Relaxed structures from a DFT study of Ru(EtCp)2 adsorbed on Mo(110), with half a layer of O in threefold hollows (2×1)

They can include metastable forms and reference structures, such as a clean host or a free molecule. Learned potentials proposed many of the starting structures, and made any amorphous part.

A slab (C14H18Mo64O8Ru), relaxed in r2SCAN+rVV10 with the first 32 atoms held:
105
Lattice="10.8912 0 0 -3.6304 10.2683 0 0 0 32" pbc="T T F"
Mo 0.908 1.284 5
Mo 3.63 1.284 5
Mo 6.353 1.284 5
Mo 9.076 1.284 5
Mo 0 3.851 5
Mo 2.723 3.851 5
Mo 5.446 3.851 5
Mo 8.168 3.851 5
Mo -0.908 6.418 5
Mo 1.815 6.418 5
Mo 4.538 6.418 5
Mo 7.261 6.418 5
Mo -1.815 8.985 5
Mo 0.908 8.985 5
Mo 3.63 8.985 5
Mo 6.353 8.985 5
Mo 0 0 7.223
Mo 2.723 0 7.223
Mo 5.446 0 7.223
Mo 8.168 0 7.223
Mo -0.908 2.567 7.223
Mo 1.815 2.567 7.223
Mo 4.538 2.567 7.223
Mo 7.261 2.567 7.223
Mo -1.815 5.134 7.223
Mo 0.908 5.134 7.223
Mo 3.63 5.134 7.223
Mo 6.353 5.134 7.223
Mo -2.723 7.701 7.223
Mo 0 7.701 7.223
Mo 2.723 7.701 7.223
Mo 5.446 7.701 7.223
Mo 3.613 1.304 9.425
Mo 9.057 1.299 9.429
Mo 2.702 3.866 9.428
Mo 8.149 3.864 9.43
Mo 1.795 6.428 9.424
Mo 7.245 6.438 9.442
Mo 0.89 8.999 9.423
Mo 6.341 8.996 9.438
Mo 0.901 1.292 9.483
Mo 6.347 1.291 9.483
Mo -0.009 3.858 9.487
Mo 5.443 3.86 9.484
Mo -0.919 6.431 9.488
Mo 4.535 6.426 9.483
Mo -1.822 8.991 9.489
Mo 3.627 8.992 9.479
Mo 5.34 0.084 11.624
Mo 10.78 0.083 11.62
Mo 9.874 2.647 11.638
Mo 4.428 2.65 11.63
Mo 3.51 5.207 11.625
Mo 8.966 5.207 11.623
Mo 2.6 7.778 11.623
Mo 1.833 2.542 11.696
Mo 7.278 2.538 11.698
Mo 0.922 5.101 11.7
Mo 6.366 5.104 11.695
Mo 0.028 7.668 11.683
Mo 5.449 7.671 11.692
Mo 8.046 7.766 11.693
Mo -0.88 10.249 11.678
Mo 4.553 10.242 11.696
O 1.321 0.916 12.812
O 6.743 0.917 12.817
O 0.391 3.475 12.822
O 5.842 3.48 12.818
O -0.513 6.046 12.819
O 4.919 6.042 12.8
O -1.337 8.643 12.808
O 4.013 8.607 12.803
H 8.755 0.237 14.283
H -2.254 6.853 14.347
H -2.952 9.486 14.291
C 7.675 7.265 14.62
C 7.305 8.665 14.59
C 6.593 6.551 15.229
C 6.004 8.801 15.182
H -0.672 9.182 15.22
C 5.257 10.093 15.297
H 6.543 5.483 15.376
H 3.249 9.307 15.385
H 4.075 0.237 15.584
C 5.571 7.49 15.558
H 9.512 0.558 15.817
H 7.035 0.681 16.004
H 4.619 7.248 16.003
C -0.126 9.682 16.022
C 3.894 9.976 15.957
H 0.594 8.972 16.434
Ru 7.414 7.996 16.645
H 1.913 0.714 16.676
H 3.984 9.585 16.974
C -1.079 10.198 17.094
H -0.786 7.248 17.472
C -1.957 9.146 17.703
C -1.671 7.748 17.838
H 3.13 0.405 17.896
C -3.237 9.37 18.306
H 10.782 0.056 18.369
C 8.13 7.12 18.512
H 8.053 6.072 18.756
C 7.157 8.125 18.802
H 6.217 7.971 19.31

A slab (C14H18Mo64O8Ru), relaxed in r2SCAN+rVV10 with the first 32 atoms held:
105
Lattice="10.8912 0 0 -3.6304 10.2683 0 0 0 32" pbc="T T F"
Mo 0.908 1.284 5
Mo 3.63 1.284 5
Mo 6.353 1.284 5
Mo 9.076 1.284 5
Mo 0 3.851 5
Mo 2.723 3.851 5
Mo 5.446 3.851 5
Mo 8.168 3.851 5
Mo -0.908 6.418 5
Mo 1.815 6.418 5
Mo 4.538 6.418 5
Mo 7.261 6.418 5
Mo -1.815 8.985 5
Mo 0.908 8.985 5
Mo 3.63 8.985 5
Mo 6.353 8.985 5
Mo 0 0 7.223
Mo 2.723 0 7.223
Mo 5.446 0 7.223
Mo 8.168 0 7.223
Mo -0.908 2.567 7.223
Mo 1.815 2.567 7.223
Mo 4.538 2.567 7.223
Mo 7.261 2.567 7.223
Mo -1.815 5.134 7.223
Mo 0.908 5.134 7.223
Mo 3.63 5.134 7.223
Mo 6.353 5.134 7.223
Mo -2.723 7.701 7.223
Mo 0 7.701 7.223
Mo 2.723 7.701 7.223
Mo 5.446 7.701 7.223
Mo 3.614 1.295 9.429
Mo 9.054 1.298 9.427
Mo 2.706 3.866 9.434
Mo 8.147 3.865 9.428
Mo 1.798 6.432 9.435
Mo 7.243 6.432 9.428
Mo 0.89 8.999 9.429
Mo 6.335 9.002 9.428
Mo 0.905 1.29 9.481
Mo 6.344 1.294 9.488
Mo -0.002 3.858 9.48
Mo 5.434 3.862 9.491
Mo -0.911 6.423 9.484
Mo 4.532 6.426 9.486
Mo -1.82 8.991 9.483
Mo 3.623 8.992 9.485
Mo 5.338 0.08 11.637
Mo 10.78 0.08 11.628
Mo 4.433 2.639 11.637
Mo 9.86 2.64 11.621
Mo 3.523 5.218 11.643
Mo 8.962 5.213 11.632
Mo 2.611 7.788 11.635
Mo 8.061 7.782 11.628
Mo 1.824 2.534 11.681
Mo 7.276 2.535 11.703
Mo 0.926 5.111 11.698
Mo 6.379 5.1 11.698
Mo 0.015 7.67 11.695
Mo 5.468 7.676 11.691
Mo -0.889 10.234 11.693
Mo 4.556 10.244 11.696
O 1.309 0.905 12.81
O 6.748 0.912 12.826
O 0.383 3.453 12.801
O 5.846 3.484 12.828
O -0.52 6.049 12.82
O 4.961 6.058 12.805
O -1.414 8.612 12.817
O 4.044 8.625 12.812
H 3.296 2.732 13.826
H 1.15 5.118 14.188
C 2.135 5.388 14.544
H 2.008 7.631 14.691
C 3.071 2.974 14.897
C 2.547 6.718 14.904
H 2.047 2.616 15.034
C 3.118 4.456 15.051
H -0.286 3.682 15.288
H 8.85 3.713 15.444
H 5.083 2.46 15.505
H 3.93 1.129 15.609
C 3.794 6.615 15.584
C 4.144 5.236 15.673
C 4.053 2.203 15.759
H 4.381 7.444 15.949
C -1.104 3.76 16.006
H 5.041 4.843 16.125
H -1.151 5.912 16.131
H 9.823 2.885 16.658
Ru 2.232 5.554 16.704
H 3.89 2.425 16.817
C -1.022 5.057 16.802
H 9.034 5.098 17.512
C 0.252 5.243 17.57
H 0.331 7.465 17.811
H 1.04 3.166 17.876
C 1.146 4.228 18.044
C 0.775 6.501 18.012
C 1.976 6.266 18.748
C 2.207 4.856 18.766
H 3.033 4.355 19.247
H 2.599 7.018 19.207

A slab (C14H18Mo64O8Ru), relaxed in r2SCAN+rVV10 with the first 32 atoms held:
105
Lattice="10.8912 0 0 -3.6304 10.2683 0 0 0 32" pbc="T T F"
Mo 0.908 1.284 5
Mo 3.63 1.284 5
Mo 6.353 1.284 5
Mo 9.076 1.284 5
Mo 0 3.851 5
Mo 2.723 3.851 5
Mo 5.446 3.851 5
Mo 8.168 3.851 5
Mo -0.908 6.418 5
Mo 1.815 6.418 5
Mo 4.538 6.418 5
Mo 7.261 6.418 5
Mo -1.815 8.985 5
Mo 0.908 8.985 5
Mo 3.63 8.985 5
Mo 6.353 8.985 5
Mo 0 0 7.223
Mo 2.723 0 7.223
Mo 5.446 0 7.223
Mo 8.168 0 7.223
Mo -0.908 2.567 7.223
Mo 1.815 2.567 7.223
Mo 4.538 2.567 7.223
Mo 7.261 2.567 7.223
Mo -1.815 5.134 7.223
Mo 0.908 5.134 7.223
Mo 3.63 5.134 7.223
Mo 6.353 5.134 7.223
Mo -2.723 7.701 7.223
Mo 0 7.701 7.223
Mo 2.723 7.701 7.223
Mo 5.446 7.701 7.223
Mo 3.612 1.299 9.432
Mo 9.056 1.298 9.43
Mo 2.705 3.864 9.43
Mo 8.149 3.865 9.43
Mo 1.797 6.432 9.429
Mo 7.241 6.433 9.43
Mo 0.89 9 9.428
Mo 6.334 8.999 9.431
Mo 0.902 1.291 9.485
Mo 6.346 1.292 9.487
Mo -0.005 3.858 9.483
Mo 5.438 3.858 9.488
Mo -0.914 6.425 9.48
Mo 4.532 6.426 9.485
Mo -1.821 8.993 9.484
Mo 3.623 8.992 9.486
Mo 5.333 0.078 11.633
Mo 10.779 0.081 11.634
Mo 4.427 2.646 11.639
Mo 9.871 2.644 11.631
Mo 3.521 5.213 11.629
Mo 8.962 5.214 11.628
Mo 2.612 7.784 11.633
Mo 8.056 7.78 11.633
Mo 1.832 2.537 11.697
Mo 7.279 2.538 11.7
Mo 0.927 5.103 11.692
Mo 6.372 5.105 11.7
Mo 0.015 7.676 11.683
Mo 5.465 7.672 11.699
Mo -0.893 10.239 11.694
Mo 4.557 10.241 11.695
O 1.306 0.913 12.816
O 6.753 0.915 12.817
O 0.394 3.48 12.811
O 5.846 3.486 12.817
O 4.935 6.048 12.817
O -0.511 6.054 12.797
O -1.416 8.611 12.812
O 4.032 8.617 12.813
H 1.64 6.413 14.114
H 0.81 9.88 14.271
H 3.318 1.837 14.605
H 5.06 1.956 14.934
H -0.928 4.506 14.889
H 3.486 9.754 14.904
H -0.826 7.03 15.138
H 4.028 5.828 15.219
C 1.817 6.185 15.158
C 4.123 1.507 15.271
C 0.594 10.249 15.288
H 8.456 5.191 15.522
H -0.367 9.806 15.566
C -1.375 5.029 15.736
C 3.085 5.88 15.742
C 3.058 9.627 15.887
C -0.658 6.36 15.985
C 0.812 6.171 16.178
C 1.669 9.773 16.208
H 3.902 1.894 16.268
H -1.302 4.375 16.608
Ru 2.294 7.714 16.634
H -1.079 6.848 16.869
C 2.87 5.667 17.137
C 3.763 9.272 17.074
H 4.823 9.085 17.15
C 1.478 5.844 17.404
C 1.528 9.506 17.608
H 3.63 5.423 17.864
C 2.817 9.196 18.142
H 0.601 9.537 18.16
H 1 5.753 18.368
H 3.037 8.947 19.168

A slab (C14H18Mo64O8Ru), relaxed in r2SCAN+rVV10 with the first 32 atoms held:
105
Lattice="10.8912 0 0 -3.6304 10.2683 0 0 0 32" pbc="T T F"
Mo 0.908 1.284 5
Mo 3.63 1.284 5
Mo 6.353 1.284 5
Mo 9.076 1.284 5
Mo 0 3.851 5
Mo 2.723 3.851 5
Mo 5.446 3.851 5
Mo 8.168 3.851 5
Mo -0.908 6.418 5
Mo 1.815 6.418 5
Mo 4.538 6.418 5
Mo 7.261 6.418 5
Mo -1.815 8.985 5
Mo 0.908 8.985 5
Mo 3.63 8.985 5
Mo 6.353 8.985 5
Mo 0 0 7.223
Mo 2.723 0 7.223
Mo 5.446 0 7.223
Mo 8.168 0 7.223
Mo -0.908 2.567 7.223
Mo 1.815 2.567 7.223
Mo 4.538 2.567 7.223
Mo 7.261 2.567 7.223
Mo -1.815 5.134 7.223
Mo 0.908 5.134 7.223
Mo 3.63 5.134 7.223
Mo 6.353 5.134 7.223
Mo -2.723 7.701 7.223
Mo 0 7.701 7.223
Mo 2.723 7.701 7.223
Mo 5.446 7.701 7.223
Mo 3.612 1.299 9.431
Mo 9.058 1.299 9.431
Mo 2.704 3.864 9.431
Mo 8.149 3.864 9.429
Mo 1.796 6.432 9.428
Mo 7.243 6.432 9.43
Mo 0.889 9.001 9.432
Mo 6.336 8.999 9.43
Mo 0.902 1.292 9.486
Mo 6.347 1.291 9.487
Mo -0.005 3.858 9.485
Mo 5.441 3.859 9.485
Mo -0.913 6.426 9.483
Mo 4.532 6.426 9.482
Mo -1.821 8.992 9.487
Mo 3.624 8.993 9.484
Mo 5.335 0.084 11.637
Mo 10.782 0.08 11.633
Mo 4.428 2.647 11.634
Mo 9.875 2.647 11.634
Mo 3.517 5.214 11.628
Mo 8.964 5.211 11.629
Mo 2.611 7.78 11.626
Mo 8.056 7.781 11.636
Mo 1.835 2.538 11.703
Mo 7.28 2.539 11.7
Mo 0.924 5.101 11.692
Mo 6.372 5.104 11.694
Mo 0.016 7.672 11.696
Mo 5.465 7.673 11.691
Mo -0.89 10.241 11.698
Mo 4.559 10.24 11.696
O 1.303 0.914 12.817
O 6.761 0.915 12.816
O 0.397 3.482 12.818
O 5.842 3.481 12.819
O -0.514 6.044 12.806
O 4.938 6.049 12.805
O -1.413 8.619 12.814
O 4.031 8.615 12.81
H 1.903 7.037 14.088
H 0.835 9.96 14.517
H 4.794 4.771 14.835
H 7.32 6.086 14.77
H 5.35 7.642 14.809
H 7.852 7.77 14.916
C 1.626 6.971 15.136
H 3.192 9.288 15.079
H 5.365 1.043 15.227
H 0.641 4.961 15.256
C 4.958 0.051 15.431
C 7.307 6.967 15.421
C 5.868 7.382 15.736
C 0.965 5.864 15.751
C 4.669 5.062 15.867
C 2.428 9.344 15.86
C 1.875 7.98 16.119
H 4.183 0.135 16.197
H 7.858 6.709 16.328
C 5.111 6.3 16.44
H 5.866 8.282 16.358
Ru 2.935 6.139 16.654
H 3.625 3.299 16.765
H 2.919 9.717 16.763
C 4.059 4.279 16.891
C 0.803 6.183 17.133
C 1.361 7.479 17.358
C 4.768 6.264 17.829
H 0.344 5.552 17.878
C 4.116 5.024 18.108
H 1.392 8.002 18.303
H 4.97 7.051 18.542
H 3.735 4.707 19.067

The free adsorbate (C14H18Ru), relaxed in r2SCAN+rVV10:
33
C14H18Ru
Ru -0.035 -0.768 0.155
C 1.691 -1.04 1.458
C 1.441 0.362 1.301
C 2.387 1.396 0.776
C 3.346 0.879 -0.288
C 0.131 0.616 1.824
C -0.42 -0.616 2.293
C 0.547 -1.641 2.066
H 2.591 -1.558 1.163
H 1.803 2.23 0.377
H 2.963 1.803 1.617
H 4 0.101 0.109
H 3.981 1.683 -0.664
H 2.792 0.452 -1.125
H -0.347 1.584 1.861
H -1.392 -0.749 2.742
H 0.435 -2.686 2.311
C -1.803 -1.371 -0.966
C -1.426 -0.047 -1.364
C -2.263 1.192 -1.298
C -3.25 1.217 -0.138
C -0.11 -0.136 -1.924
C 0.32 -1.497 -1.868
C -0.73 -2.261 -1.273
H -2.739 -1.65 -0.507
H -1.597 2.057 -1.239
H -2.813 1.295 -2.242
H -2.727 1.097 0.811
H -3.98 0.409 -0.219
H -3.802 2.157 -0.116
H 0.451 0.693 -2.329
H 1.267 -1.881 -2.214
H -0.715 -3.325 -1.09

A slab (C14H18Mo64O8Ru), relaxed in rev-vdW-DF2 with the first 32 atoms held:
105
Lattice="10.9054 0 0 -3.6351 10.2817 0 0 0 32.0416" pbc="T T F"
Mo 0.909 1.286 5.007
Mo 3.635 1.286 5.007
Mo 6.361 1.286 5.007
Mo 9.088 1.286 5.007
Mo 0 3.856 5.007
Mo 2.727 3.856 5.007
Mo 5.453 3.856 5.007
Mo 8.179 3.856 5.007
Mo -0.909 6.426 5.007
Mo 1.817 6.426 5.007
Mo 4.544 6.426 5.007
Mo 7.27 6.426 5.007
Mo -1.817 8.997 5.007
Mo 0.909 8.997 5.007
Mo 3.635 8.997 5.007
Mo 6.361 8.997 5.007
Mo 0 0 7.232
Mo 2.727 0 7.232
Mo 5.453 0 7.232
Mo 8.179 0 7.232
Mo -0.909 2.57 7.232
Mo 1.817 2.57 7.232
Mo 4.544 2.57 7.232
Mo 7.27 2.57 7.232
Mo -1.817 5.141 7.232
Mo 0.909 5.141 7.232
Mo 3.635 5.141 7.232
Mo 6.361 5.141 7.232
Mo -2.727 7.711 7.232
Mo 0 7.711 7.232
Mo 2.727 7.711 7.232
Mo 5.453 7.711 7.232
Mo 3.616 1.306 9.436
Mo 9.068 1.302 9.441
Mo 2.704 3.872 9.439
Mo 8.158 3.869 9.441
Mo 1.796 6.438 9.436
Mo 0.89 9.012 9.435
Mo 6.347 9.009 9.447
Mo 0.901 1.294 9.495
Mo 6.354 1.293 9.495
Mo -0.01 3.863 9.499
Mo 5.449 3.865 9.496
Mo -0.92 6.438 9.498
Mo 4.539 6.435 9.494
Mo 7.253 6.447 9.451
Mo -1.826 9.002 9.501
Mo 3.629 9.004 9.492
Mo 5.344 0.092 11.639
Mo 10.792 0.088 11.639
Mo 4.43 2.659 11.646
Mo 3.512 5.22 11.64
Mo 8.975 5.22 11.637
Mo 2.602 7.795 11.64
Mo 7.279 2.548 11.708
Mo 1.826 2.551 11.708
Mo 9.883 2.655 11.655
Mo 0.916 5.114 11.711
Mo 6.367 5.117 11.704
Mo 0.017 7.686 11.694
Mo 5.449 7.688 11.701
Mo 8.052 7.785 11.703
Mo -0.892 10.269 11.69
Mo 4.552 10.26 11.703
O 1.321 0.919 12.839
O 6.76 0.919 12.841
O 0.395 3.485 12.847
O 5.854 3.489 12.842
O -0.508 6.058 12.842
O 4.927 6.055 12.822
O 4.024 8.623 12.83
O -1.344 8.66 12.832
H -2.251 6.826 14.343
H -2.978 9.466 14.417
H 8.564 0.084 14.532
C 7.685 7.22 14.648
C 7.307 8.621 14.706
C 6.616 6.463 15.242
H 6.575 5.38 15.332
C 6.012 8.718 15.33
H -0.665 9.103 15.288
C 5.254 9.998 15.524
C 5.593 7.379 15.643
H 0.581 10.277 15.784
H 9.579 0.485 15.912
H 3.287 9.188 15.971
H 4.645 7.103 16.099
C -0.06 9.455 16.136
H 0.602 8.631 16.444
C 4.022 9.875 16.416
H 7.166 0.569 16.534
Ru 7.454 7.832 16.726
H 2.087 0.509 16.971
C -0.949 9.922 17.291
H 4.291 9.497 17.415
H -0.778 6.933 17.521
C -1.88 8.875 17.835
C -1.65 7.456 17.908
H 3.325 -0.001 18.12
C -3.155 9.123 18.452
C 8.135 6.841 18.556
H 7.287 10.102 18.563
H 8.016 5.779 18.756
C 7.2 7.874 18.893
H 6.249 7.735 19.401

A slab (C14H18Mo64O8Ru), relaxed in vdW-DF2 with the first 32 atoms held:
105
Lattice="11.1831 0 0 -3.7277 10.5435 0 0 0 32.8576" pbc="T T F"
Mo 0.932 1.318 5.134
Mo 3.727 1.318 5.134
Mo 6.523 1.318 5.134
Mo 9.319 1.318 5.134
Mo 0 3.954 5.134
Mo 2.796 3.954 5.134
Mo 5.592 3.954 5.134
Mo 8.387 3.954 5.134
Mo -0.932 6.59 5.134
Mo 1.864 6.59 5.134
Mo 4.66 6.59 5.134
Mo 7.456 6.59 5.134
Mo -1.864 9.226 5.134
Mo 0.932 9.226 5.134
Mo 3.727 9.226 5.134
Mo 6.523 9.226 5.134
Mo 0 0 7.417
Mo 2.796 0 7.417
Mo 5.592 0 7.417
Mo 8.387 0 7.417
Mo -0.932 2.636 7.417
Mo 1.864 2.636 7.417
Mo 4.66 2.636 7.417
Mo 7.456 2.636 7.417
Mo -1.864 5.272 7.417
Mo 0.932 5.272 7.417
Mo 3.727 5.272 7.417
Mo 6.523 5.272 7.417
Mo -2.796 7.907 7.417
Mo 0 7.907 7.417
Mo 2.796 7.907 7.417
Mo 5.592 7.907 7.417
Mo 0.928 1.327 9.739
Mo 3.707 1.337 9.682
Mo 6.519 1.325 9.741
Mo 9.297 1.336 9.681
Mo -0.005 3.962 9.743
Mo 2.774 3.97 9.684
Mo 5.59 3.962 9.741
Mo 8.366 3.969 9.682
Mo -0.936 6.599 9.741
Mo 1.842 6.604 9.682
Mo 4.658 6.598 9.738
Mo 7.436 6.608 9.684
Mo -1.869 9.232 9.741
Mo 0.912 9.242 9.682
Mo 3.724 9.233 9.737
Mo 6.503 9.242 9.681
Mo 5.462 0.089 11.945
Mo 11.051 0.09 11.935
Mo 4.527 2.723 11.948
Mo 10.119 2.723 11.949
Mo 3.591 5.353 11.945
Mo 9.189 5.354 11.94
Mo 2.658 7.991 11.944
Mo 1.893 2.598 12.017
Mo 7.485 2.597 12.015
Mo 0.96 5.231 12.019
Mo 6.553 5.233 12.01
Mo 0.035 7.867 12.011
Mo 5.614 7.869 12.003
Mo 8.25 7.992 11.953
Mo -0.898 10.509 12.008
Mo 4.687 10.507 12.008
O 1.341 0.922 13.14
O 6.933 0.927 13.142
O 0.405 3.56 13.144
O 6.001 3.565 13.141
O -0.53 6.198 13.144
O 5.064 6.199 13.126
O -1.423 8.846 13.133
O 4.133 8.831 13.132
H 9.033 0.096 14.947
H -2.411 6.962 15.026
H -3.069 9.593 15.025
C 7.828 7.38 15.34
C 7.479 8.782 15.347
C 6.709 6.651 15.873
C 6.144 8.919 15.878
H 3.35 9.422 15.916
H 6.64 5.579 15.977
H -0.681 8.839 15.985
C 5.375 10.223 15.961
C 5.679 7.595 16.194
H 9.679 0.409 16.54
H 7.186 0.527 16.537
H 0.853 9.528 16.538
C 3.951 10.096 16.531
H 4.706 7.346 16.587
C -0.012 8.934 16.843
H 0.348 7.934 17.102
Ru 7.528 8.037 17.455
H 3.965 9.713 17.555
H 2.66 0.06 17.738
C -0.724 9.608 18.037
H -1.248 6.693 18.572
C -1.899 8.846 18.611
C -1.993 7.426 18.841
H 0.008 9.765 18.84
C -3.109 9.433 19.131
H -3.343 10.487 19.122
C 7.941 7.146 19.49
C 7.248 8.39 19.669
H 7.59 6.174 19.796
H 6.285 8.518 20.137

The free adsorbate (C14H18Ru), relaxed in rev-vdW-DF2:
33
C14H18Ru
Ru -0.037 -0.774 0.155
C 1.694 -1.051 1.46
C 1.446 0.357 1.302
C 2.402 1.395 0.791
C 3.362 0.896 -0.288
C 0.132 0.614 1.828
C -0.424 -0.62 2.298
C 0.544 -1.651 2.07
H 2.601 -1.575 1.168
H 1.819 2.249 0.407
H 2.987 1.786 1.645
H 4.007 0.089 0.09
H 4.016 1.707 -0.636
H 2.804 0.502 -1.15
H -0.346 1.591 1.869
H -1.402 -0.75 2.755
H 0.43 -2.703 2.321
C -1.81 -1.382 -0.969
C -1.435 -0.052 -1.368
C -2.284 1.184 -1.315
C -3.254 1.236 -0.135
C -0.114 -0.138 -1.93
C 0.322 -1.503 -1.873
C -0.73 -2.273 -1.277
H -2.753 -1.667 -0.511
H -1.62 2.064 -1.293
H -2.857 1.258 -2.259
H -2.708 1.168 0.817
H -3.973 0.406 -0.169
H -3.829 2.173 -0.141
H 0.448 0.698 -2.341
H 1.275 -1.888 -2.226
H -0.715 -3.345 -1.097

The free adsorbate (C14H18Ru), relaxed in vdW-DF2:
33
C14H18Ru
Ru -0.037 -0.778 0.155
C 1.728 -1.058 1.528
C 1.497 0.355 1.363
C 2.477 1.392 0.863
C 3.405 0.914 -0.272
C 0.185 0.631 1.892
C -0.386 -0.596 2.371
C 0.57 -1.642 2.145
H 2.623 -1.59 1.245
H 1.916 2.27 0.528
H 3.096 1.727 1.707
H 4.014 0.062 0.042
H 4.085 1.715 -0.572
H 2.824 0.608 -1.145
H -0.275 1.606 1.938
H -1.355 -0.71 2.83
H 0.446 -2.682 2.403
C -1.846 -1.413 -1.028
C -1.487 -0.075 -1.423
C -2.36 1.16 -1.38
C -3.295 1.25 -0.156
C -0.167 -0.145 -1.998
C 0.283 -1.508 -1.951
C -0.757 -2.293 -1.35
H -2.778 -1.71 -0.575
H -1.716 2.044 -1.412
H -2.97 1.19 -2.293
H -2.719 1.259 0.771
H -3.983 0.402 -0.116
H -3.895 2.162 -0.201
H 0.376 0.69 -2.414
H 1.229 -1.878 -2.314
H -0.732 -3.357 -1.18
